Relaxed structures from a DFT study of Cl substituting for Si at the coherent interface of C54 TiSi2(001) with O-terminated α-quartz SiO2(0001)

They can include metastable forms and reference structures, such as a clean host or a free molecule. Learned potentials proposed many of the starting structures, and made any amorphous part.

A slab (ClO36Si52Ti19), relaxed in r2SCAN with the first 18 atoms held:
108
Lattice="7.1153 4.1324 0 -7.1577 4.1324 0 0 0 37.04" pbc="T T F"
Si -4.676 4.954 15.169
Si 0.068 4.98 15.175
Si 4.831 4.99 15.181
O -5.15 3.595 15.866
O -0.385 3.609 15.864
O 4.371 3.619 15.863
O 2.377 1.972 16.343
O -2.396 1.996 16.363
O -0.05 6.122 16.351
Ti -0.74 3.095 17.642
Ti 4.021 3.1 17.641
Ti 1.616 7.224 17.646
Si -3.191 1.908 17.869
Si 1.578 1.91 17.852
Si -0.834 6.043 17.862
Si -0.539 0.388 18.054
Si -2.941 4.523 18.057
Si 1.821 4.516 18.051
O -0.459 1.627 6.485
O -2.864 5.768 6.49
O 1.908 5.769 6.486
O -0.682 2.888 7.468
O 4.079 2.896 7.476
O 1.687 7.029 7.472
Si -0.055 1.504 8.045
Si -2.457 5.641 8.049
Si 2.308 5.641 8.047
O 1.453 1.466 8.557
O -0.947 5.594 8.556
O 3.814 5.596 8.562
O -0.905 0.633 9.106
O -3.309 4.774 9.112
O 1.453 4.772 9.104
Si -4.786 4.985 9.725
Si -0.024 4.98 9.72
Si 4.736 4.978 9.725
O -5.323 3.573 10.291
O -0.554 3.565 10.284
O 4.199 3.566 10.294
O -2.349 1.848 10.997
O 2.395 1.857 10.995
O 0.001 5.982 10.993
Si -1.418 3.038 11.551
Si 3.329 3.042 11.557
Si 0.926 7.174 11.555
O 0.027 0.053 12.186
O -2.357 4.189 12.173
O 2.397 4.194 12.188
O -0.422 2.545 12.726
O 4.317 2.539 12.733
O 1.922 6.68 12.729
Si 0.103 1.162 13.361
Si -2.299 5.289 13.355
Si 2.457 5.301 13.364
O 1.61 1.321 13.903
O -0.797 5.472 13.904
O 3.959 5.484 13.915
O -3.164 4.827 14.639
O 1.583 4.858 14.648
O -0.771 0.734 14.65
Ti -4.346 5.245 20.006
Ti 0.414 5.243 20.003
Ti 5.173 5.243 20.006
Si -4.338 2.507 20.06
Si 0.423 2.505 20.053
Si -1.964 3.818 20.09
Si 2.795 3.819 20.087
Si -1.976 6.641 20.062
Si 0.395 7.948 20.085
Ti 0.434 1.11 22.198
Si -1.91 2.485 22.197
Si 2.841 2.491 22.2
Si 0.389 3.848 22.173
Si -4.374 3.851 22.175
Si 5.141 3.853 22.181
Ti -1.968 5.242 22.211
Ti 2.793 5.238 22.205
Si 0.444 6.62 22.196
Si -0.804 1.753 24.334
Ti -3.152 3.171 24.31
Ti 1.605 3.171 24.325
Si -5.497 4.581 24.317
Si -0.742 4.552 24.315
Si 4.022 4.566 24.344
Si -3.195 5.93 24.34
Si 1.566 5.905 24.326
Ti -0.787 7.306 24.324
Si -3.154 4.559 26.445
Si -0.777 5.895 26.443
Ti 1.598 7.309 26.44
Si -0.7 0.408 26.49
Si 1.604 1.786 26.465
Ti -0.792 3.172 26.452
Ti 4.007 3.177 26.525
Si 1.63 4.568 26.471
Si 3.941 5.925 26.463
Si 0.361 2.42 28.515
Si -2.135 3.877 28.545
Si -1.818 6.461 28.546
Ti -1.914 1.145 28.638
Si -4.309 2.496 28.589
Si 2.804 4.069 28.598
Ti 0.397 5.155 28.645
Ti -4.374 5.272 28.616
Si 0.47 7.861 28.655
Si 1.652 3.148 30.377
Ti 0.254 1.101 30.558
Cl 5.129 5.136 31.168

A slab (O36Si53Ti19, net moment 0.8 μB), relaxed in r2SCAN with the first 18 atoms held:
108
Lattice="7.1153 4.1324 0 -7.1577 4.1324 0 0 0 37.04" pbc="T T F"
Si -4.676 4.954 15.169
Si 0.068 4.98 15.175
Si 4.831 4.99 15.181
O -5.15 3.595 15.866
O -0.385 3.609 15.864
O 4.371 3.619 15.863
O 2.377 1.972 16.343
O -2.396 1.996 16.363
O -0.05 6.122 16.351
Ti -0.74 3.095 17.642
Ti 4.021 3.1 17.641
Ti 1.616 7.224 17.646
Si -3.191 1.908 17.869
Si 1.578 1.91 17.852
Si -0.834 6.043 17.862
Si -0.539 0.388 18.054
Si -2.941 4.523 18.057
Si 1.821 4.516 18.051
O -0.46 1.627 6.484
O -2.864 5.766 6.489
O 1.909 5.769 6.485
O -0.681 2.888 7.468
O 4.079 2.895 7.474
O 1.686 7.029 7.47
Si -0.055 1.504 8.044
Si -2.457 5.64 8.048
Si 2.308 5.642 8.046
O 1.452 1.464 8.556
O -0.947 5.594 8.554
O 3.814 5.597 8.562
O -0.906 0.632 9.104
O -3.308 4.774 9.111
O 1.453 4.772 9.103
Si -4.786 4.984 9.724
Si -0.024 4.98 9.718
Si 4.736 4.978 9.724
O -5.322 3.572 10.291
O -0.554 3.565 10.283
O 4.197 3.567 10.292
O -2.348 1.847 10.997
O 2.394 1.857 10.994
O 0.001 5.983 10.991
Si -1.417 3.038 11.55
Si 3.328 3.041 11.556
Si 0.926 7.173 11.554
O 0.027 0.053 12.185
O -2.357 4.188 12.173
O 2.397 4.193 12.187
O -0.421 2.545 12.724
O 4.318 2.538 12.731
O 1.922 6.679 12.728
Si 0.103 1.162 13.36
Si -2.298 5.289 13.354
Si 2.457 5.301 13.364
O 1.61 1.32 13.903
O -0.797 5.472 13.904
O 3.959 5.484 13.915
O -0.771 0.734 14.649
O -3.164 4.827 14.638
O 1.583 4.858 14.648
Ti -4.345 5.244 20.007
Ti 0.414 5.242 20.005
Ti 5.174 5.243 20.008
Si -4.337 2.509 20.061
Si 0.425 2.508 20.057
Si -1.962 3.817 20.088
Si 2.795 3.817 20.087
Si -1.978 6.64 20.061
Si 0.394 7.948 20.087
Ti 0.434 1.108 22.201
Si -1.91 2.487 22.198
Si 2.842 2.489 22.202
Si 0.384 3.849 22.179
Si 5.145 3.849 22.182
Si -4.376 3.851 22.179
Ti -1.967 5.241 22.205
Ti 2.793 5.239 22.205
Si 0.444 6.62 22.199
Si -0.798 1.758 24.332
Ti -3.149 3.17 24.313
Ti 1.603 3.173 24.332
Si -5.495 4.583 24.328
Si -0.738 4.571 24.327
Si 4.021 4.56 24.329
Si -3.198 5.914 24.333
Si 1.561 5.902 24.331
Ti -0.786 7.299 24.332
Ti -0.787 3.176 26.442
Ti 1.614 7.299 26.442
Si 1.588 1.812 26.487
Ti 3.992 3.172 26.486
Si 6.398 4.528 26.488
Si -3.135 4.557 26.45
Si 1.622 4.564 26.493
Si -0.794 5.91 26.494
Si 3.962 5.916 26.45
Ti -1.882 1.096 28.623
Si -4.198 2.493 28.58
Si 0.296 2.495 28.569
Si -6.584 3.84 28.573
Si -2.089 3.845 28.584
Si 2.845 4.066 28.577
Ti -4.409 5.243 28.623
Si -2.022 6.4 28.574
Ti 0.412 5.233 28.695
Si 1.677 3.231 30.36
Si -0.854 7.231 30.358
Ti 0.425 1.104 30.589

A slab (ClO36Si52Ti19, net moment 0.1 μB), relaxed in r2SCAN with the first 18 atoms held:
108
Lattice="7.1153 4.1324 0 -7.1577 4.1324 0 0 0 37.04" pbc="T T F"
Si -4.676 4.954 15.169
Si 0.068 4.98 15.175
Si 4.831 4.99 15.181
O -5.15 3.595 15.866
O -0.385 3.609 15.864
O 4.371 3.619 15.863
O 2.377 1.972 16.343
O -2.396 1.996 16.363
O -0.05 6.122 16.351
Ti -0.74 3.095 17.642
Ti 4.021 3.1 17.641
Ti 1.616 7.224 17.646
Si -3.191 1.908 17.869
Si 1.578 1.91 17.852
Si -0.834 6.043 17.862
Si -0.539 0.388 18.054
Si -2.941 4.523 18.057
Si 1.821 4.516 18.051
O -0.459 1.625 6.484
O -2.865 5.769 6.49
O 1.909 5.77 6.486
O -0.681 2.887 7.467
O 4.079 2.897 7.476
O 1.687 7.029 7.471
Si -0.055 1.503 8.044
Si -2.457 5.641 8.049
Si 2.309 5.642 8.047
O 1.453 1.465 8.557
O -0.947 5.592 8.554
O 3.814 5.598 8.563
O -0.905 0.632 9.106
O -3.308 4.774 9.112
O 1.453 4.773 9.104
Si -4.786 4.985 9.725
Si -0.024 4.981 9.719
Si 4.736 4.978 9.725
O -5.322 3.572 10.292
O -0.553 3.565 10.284
O 4.198 3.567 10.293
O -2.347 1.848 10.998
O 2.395 1.857 10.995
O 0 5.984 10.991
Si -1.417 3.039 11.551
Si 3.329 3.042 11.557
Si 0.926 7.174 11.554
O 0.027 0.054 12.185
O -2.357 4.189 12.173
O 2.397 4.193 12.188
O -0.422 2.546 12.726
O 4.318 2.539 12.732
O 1.921 6.678 12.728
Si 0.103 1.162 13.361
Si -2.298 5.289 13.355
Si 2.457 5.301 13.365
O 1.61 1.321 13.904
O -0.797 5.472 13.904
O 3.959 5.485 13.915
O -0.771 0.734 14.649
O -3.164 4.827 14.638
O 1.584 4.858 14.649
Ti -4.344 5.244 20.006
Ti 0.413 5.242 20.001
Ti 5.172 5.244 20.007
Si -4.335 2.51 20.064
Si 0.422 2.503 20.054
Si -1.964 3.817 20.089
Si 2.792 3.817 20.09
Si -1.979 6.639 20.058
Si 0.396 7.952 20.083
Ti 0.442 1.102 22.202
Si -1.919 2.485 22.198
Si 2.849 2.486 22.204
Si -4.377 3.848 22.187
Si 0.395 3.849 22.171
Si 5.137 3.855 22.176
Ti -1.97 5.242 22.206
Ti 2.788 5.243 22.208
Si 0.441 6.622 22.19
Si -0.794 1.759 24.311
Ti -3.142 3.187 24.335
Ti 1.609 3.157 24.32
Si -0.736 4.559 24.3
Si 4.013 4.573 24.329
Si 1.568 5.946 24.333
Ti -0.797 7.297 24.306
Si -5.492 4.564 24.361
Si -3.207 5.893 24.36
Si -0.685 0.417 26.418
Ti -0.792 3.174 26.419
Si 1.624 4.567 26.402
Si -0.81 5.888 26.408
Si 1.613 1.786 26.517
Ti 4.005 3.176 26.478
Si 3.943 5.939 26.458
Si -3.134 4.553 26.591
Ti 1.609 7.303 26.566
Si 0.422 2.625 28.54
Si 2.644 3.925 28.502
Ti 5.202 5.231 28.468
Ti 0.455 5.286 28.53
Si -1.799 6.54 28.543
Si -1.822 3.954 28.666
Si 2.877 6.416 28.736
Si 0.28 8.018 28.688
Ti -4.457 5.256 28.824
Si -2.648 2.677 30.445
Ti -0.051 1.378 30.524
Cl 2.201 1.564 31.269

A slab (ClO36Si52Ti19, net moment 0.2 μB), relaxed in r2SCAN with the first 18 atoms held:
108
Lattice="7.1153 4.1324 0 -7.1577 4.1324 0 0 0 37.04" pbc="T T F"
Si -4.676 4.954 15.169
Si 0.068 4.98 15.175
Si 4.831 4.99 15.181
O -5.15 3.595 15.866
O -0.385 3.609 15.864
O 4.371 3.619 15.863
O 2.377 1.972 16.343
O -2.396 1.996 16.363
O -0.05 6.122 16.351
Ti -0.74 3.095 17.642
Ti 4.021 3.1 17.641
Ti 1.616 7.224 17.646
Si -3.191 1.908 17.869
Si 1.578 1.91 17.852
Si -0.834 6.043 17.862
Si -0.539 0.388 18.054
Si -2.941 4.523 18.057
Si 1.821 4.516 18.051
O -0.459 1.627 6.486
O -2.864 5.767 6.491
O 1.909 5.77 6.486
O -0.682 2.888 7.469
O 4.079 2.896 7.476
O 1.686 7.029 7.472
Si -0.055 1.504 8.046
Si -2.457 5.641 8.05
Si 2.308 5.642 8.047
O 1.452 1.466 8.558
O -0.948 5.594 8.557
O 3.814 5.597 8.563
O -0.906 0.632 9.106
O -3.309 4.774 9.113
O 1.452 4.772 9.104
Si -4.786 4.985 9.726
Si -0.024 4.98 9.72
Si 4.735 4.978 9.726
O -5.323 3.573 10.292
O -0.553 3.564 10.285
O 4.197 3.567 10.294
O -2.348 1.848 10.998
O 2.394 1.857 10.996
O 0.001 5.982 10.993
Si -1.418 3.038 11.551
Si 3.328 3.042 11.558
Si 0.926 7.173 11.555
O 0.027 0.053 12.187
O -2.357 4.189 12.173
O 2.397 4.194 12.189
O -0.422 2.546 12.726
O 4.318 2.539 12.733
O 1.922 6.679 12.729
Si 0.103 1.162 13.362
Si -2.299 5.29 13.355
Si 2.457 5.301 13.365
O 1.61 1.321 13.904
O -0.797 5.472 13.904
O 3.959 5.484 13.915
O -3.164 4.827 14.638
O 1.584 4.858 14.649
O -0.771 0.734 14.651
Ti -4.344 5.244 20.01
Ti 0.415 5.243 20.002
Ti 5.172 5.245 20.005
Si -4.334 2.509 20.064
Si 0.421 2.501 20.054
Si -1.96 3.819 20.087
Si 2.795 3.819 20.089
Si -1.979 6.644 20.057
Si 0.397 7.951 20.087
Ti 0.433 1.104 22.204
Si -1.92 2.494 22.196
Si 2.845 2.49 22.205
Si 0.399 3.842 22.166
Si -4.366 3.852 22.184
Si 5.135 3.859 22.177
Ti -1.966 5.246 22.201
Ti 2.794 5.239 22.213
Si 0.446 6.612 22.194
Si -0.817 1.772 24.315
Ti -3.144 3.185 24.332
Ti 1.606 3.158 24.328
Si -5.49 4.554 24.335
Si -0.717 4.558 24.28
Si -3.195 5.918 24.346
Ti -0.788 7.313 24.296
Si 4.023 4.567 24.354
Si 1.569 5.916 24.353
Ti -0.774 3.193 26.422
Si 1.656 4.532 26.444
Si -0.831 5.864 26.416
Si -0.681 0.468 26.483
Si 1.613 1.737 26.487
Si -3.161 1.835 26.479
Ti 4.059 3.169 26.52
Si -3.125 4.592 26.505
Ti 1.531 7.309 26.517
Si -0.935 7.16 28.395
Si 0.36 2.334 28.483
Si 2.839 3.972 28.563
Si -1.855 4.1 28.578
Ti 0.481 5.066 28.61
Si 2.756 6.537 28.58
Ti -1.991 1.242 28.694
Ti -4.337 5.301 28.657
Si 1.633 3.091 30.33
Si -3.29 3.561 30.332
Ti -0.849 2.817 30.665
Cl 5.554 4.83 31.199

A slab (O36Si53Ti19, net moment 0.4 μB), relaxed in r2SCAN with the first 18 atoms held:
108
Lattice="7.1153 4.1324 0 -7.1577 4.1324 0 0 0 37.04" pbc="T T F"
Si -4.676 4.954 15.169
Si 0.068 4.98 15.175
Si 4.831 4.99 15.181
O -5.15 3.595 15.866
O -0.385 3.609 15.864
O 4.371 3.619 15.863
O 2.377 1.972 16.343
O -2.396 1.996 16.363
O -0.05 6.122 16.351
Ti -0.74 3.095 17.642
Ti 4.021 3.1 17.641
Ti 1.616 7.224 17.646
Si -3.191 1.908 17.869
Si 1.578 1.91 17.852
Si -0.834 6.043 17.862
Si -0.539 0.388 18.054
Si -2.941 4.523 18.057
Si 1.821 4.516 18.051
O -0.459 1.627 6.485
O -2.864 5.768 6.491
O 1.908 5.769 6.486
O -0.681 2.888 7.469
O 4.079 2.896 7.476
O 1.686 7.029 7.472
Si -0.055 1.504 8.045
Si -2.457 5.641 8.05
Si 2.308 5.642 8.047
O 1.452 1.465 8.557
O -0.948 5.593 8.556
O 3.814 5.597 8.563
O -0.906 0.632 9.106
O -3.309 4.774 9.112
O 1.453 4.772 9.104
Si -4.786 4.984 9.725
Si -0.024 4.98 9.72
Si 4.735 4.978 9.725
O -5.323 3.572 10.292
O -0.554 3.564 10.284
O 4.198 3.566 10.294
O -2.348 1.848 10.997
O 2.394 1.857 10.995
O 0 5.982 10.993
Si -1.418 3.038 11.551
Si 3.328 3.041 11.557
Si 0.926 7.173 11.555
O 0.027 0.053 12.186
O -2.357 4.189 12.173
O 2.397 4.194 12.188
O -0.422 2.545 12.726
O 4.317 2.538 12.733
O 1.922 6.679 12.729
Si 0.103 1.162 13.361
Si -2.299 5.289 13.355
Si 2.457 5.301 13.364
O 1.61 1.32 13.903
O -0.797 5.472 13.904
O 3.959 5.484 13.914
O -3.164 4.827 14.639
O 1.584 4.858 14.648
O -0.771 0.734 14.651
Ti -4.346 5.245 20.002
Ti 0.414 5.242 20.004
Ti 5.173 5.244 20.005
Si -4.335 2.511 20.062
Si 0.426 2.503 20.057
Si -1.963 3.817 20.087
Si 2.796 3.82 20.086
Si -1.979 6.637 20.059
Si 0.396 7.953 20.088
Ti 0.435 1.108 22.213
Si -1.914 2.485 22.193
Si 2.851 2.488 22.194
Si 0.385 3.849 22.175
Si -4.373 3.855 22.173
Si 5.139 3.852 22.174
Ti -1.96 5.236 22.208
Ti 2.787 5.243 22.206
Si 0.442 6.62 22.193
Si -0.782 1.793 24.344
Ti -3.151 3.179 24.307
Ti 1.612 3.176 24.306
Si 4.016 4.581 24.314
Si -3.201 5.883 24.325
Ti -0.794 7.284 24.306
Si -0.729 4.548 24.354
Si -5.511 4.56 24.351
Si 1.561 5.932 24.354
Si 1.786 1.814 26.406
Ti 4.014 3.162 26.44
Si 6.259 4.529 26.363
Si 3.914 5.972 26.422
Ti -0.744 3.128 26.531
Ti -5.555 3.208 26.535
Si -3.077 4.519 26.486
Si 1.561 4.544 26.457
Si -0.782 5.91 26.491
Si 0.434 1.3 28.23
Si 2.747 3.936 28.459
Ti 5.029 5.162 28.512
Si -1.88 6.582 28.541
Si 2.725 6.464 28.561
Si -1.852 4.034 28.68
Ti -4.21 5.184 28.693
Ti 0.433 5.201 28.684
Si -0.336 7.812 29.857
Si 1.61 2.885 30.096
Ti -0.7 2.274 30.303
Si -3.132 3.071 30.361

A slab (ClO36Si52Ti19, net moment 1 μB), relaxed in r2SCAN with the first 18 atoms held:
108
Lattice="7.1153 4.1324 0 -7.1577 4.1324 0 0 0 37.04" pbc="T T F"
Si -4.676 4.954 15.169
Si 0.068 4.98 15.175
Si 4.831 4.99 15.181
O -5.15 3.595 15.866
O -0.385 3.609 15.864
O 4.371 3.619 15.863
O 2.377 1.972 16.343
O -2.396 1.996 16.363
O -0.05 6.122 16.351
Ti -0.74 3.095 17.642
Ti 4.021 3.1 17.641
Ti 1.616 7.224 17.646
Si -3.191 1.908 17.869
Si 1.578 1.91 17.852
Si -0.834 6.043 17.862
Si -0.539 0.388 18.054
Si -2.941 4.523 18.057
Si 1.821 4.516 18.051
O -0.459 1.627 6.485
O -2.865 5.769 6.491
O 1.909 5.768 6.486
O -0.682 2.888 7.469
O 4.078 2.897 7.477
O 1.687 7.028 7.47
Si -0.056 1.504 8.045
Si -2.457 5.641 8.05
Si 2.308 5.641 8.047
O 1.452 1.464 8.556
O -0.948 5.593 8.556
O 3.814 5.598 8.564
O -0.906 0.632 9.106
O -3.309 4.773 9.112
O 1.452 4.772 9.104
Si -4.786 4.984 9.725
Si -0.024 4.98 9.72
Si 4.736 4.978 9.726
O -5.323 3.572 10.292
O -0.554 3.565 10.284
O 4.198 3.566 10.294
O -2.348 1.847 10.998
O 2.394 1.857 10.995
O 0 5.983 10.993
Si -1.418 3.038 11.551
Si 3.328 3.041 11.557
Si 0.926 7.173 11.555
O 0.027 0.053 12.187
O -2.357 4.189 12.173
O 2.397 4.194 12.188
O -0.422 2.546 12.726
O 4.317 2.538 12.733
O 1.922 6.679 12.728
Si 0.103 1.162 13.361
Si -2.299 5.289 13.355
Si 2.457 5.301 13.364
O 1.61 1.321 13.903
O -0.797 5.472 13.904
O 3.959 5.484 13.915
O -3.164 4.827 14.639
O 1.584 4.858 14.649
O -0.771 0.734 14.651
Ti -4.343 5.244 20.009
Ti 0.415 5.241 20.002
Ti 5.173 5.249 20.008
Si -4.336 2.509 20.064
Si 0.425 2.507 20.057
Si -1.961 3.816 20.087
Si 2.796 3.819 20.088
Si -1.978 6.646 20.054
Si 0.397 7.953 20.086
Ti 0.438 1.105 22.206
Si -1.912 2.498 22.209
Si 2.843 2.493 22.203
Si -4.364 3.847 22.196
Si 0.387 3.844 22.175
Si 5.135 3.862 22.173
Ti -1.963 5.246 22.194
Ti 2.793 5.241 22.206
Si 0.455 6.616 22.185
Si -0.808 1.727 24.336
Ti 1.601 3.159 24.331
Si -5.491 4.565 24.347
Si -0.739 4.598 24.314
Si 4.019 4.568 24.343
Si -3.19 5.915 24.328
Si 1.57 5.927 24.337
Ti -0.786 7.298 24.285
Ti -3.138 3.187 24.368
Ti -0.791 3.175 26.395
Si -0.831 5.922 26.411
Si 1.605 1.78 26.493
Ti -5.49 3.176 26.532
Ti 3.964 3.174 26.472
Si 6.436 4.478 26.468
Si 1.561 4.581 26.453
Si 3.904 5.914 26.517
Si -3.127 4.609 26.551
Si 0.284 2.369 28.446
Si -2.009 3.603 28.516
Si 2.637 3.959 28.539
Ti 5.159 4.984 28.564
Ti 0.273 5.234 28.608
Ti -4.326 5.369 28.697
Si -6.506 3.836 28.795
Si 2.755 6.405 28.787
Cl -1.998 6.353 29.77
Si 1.412 3.181 30.351
Si -2.702 2.606 30.473
Ti -0.22 1.269 30.554
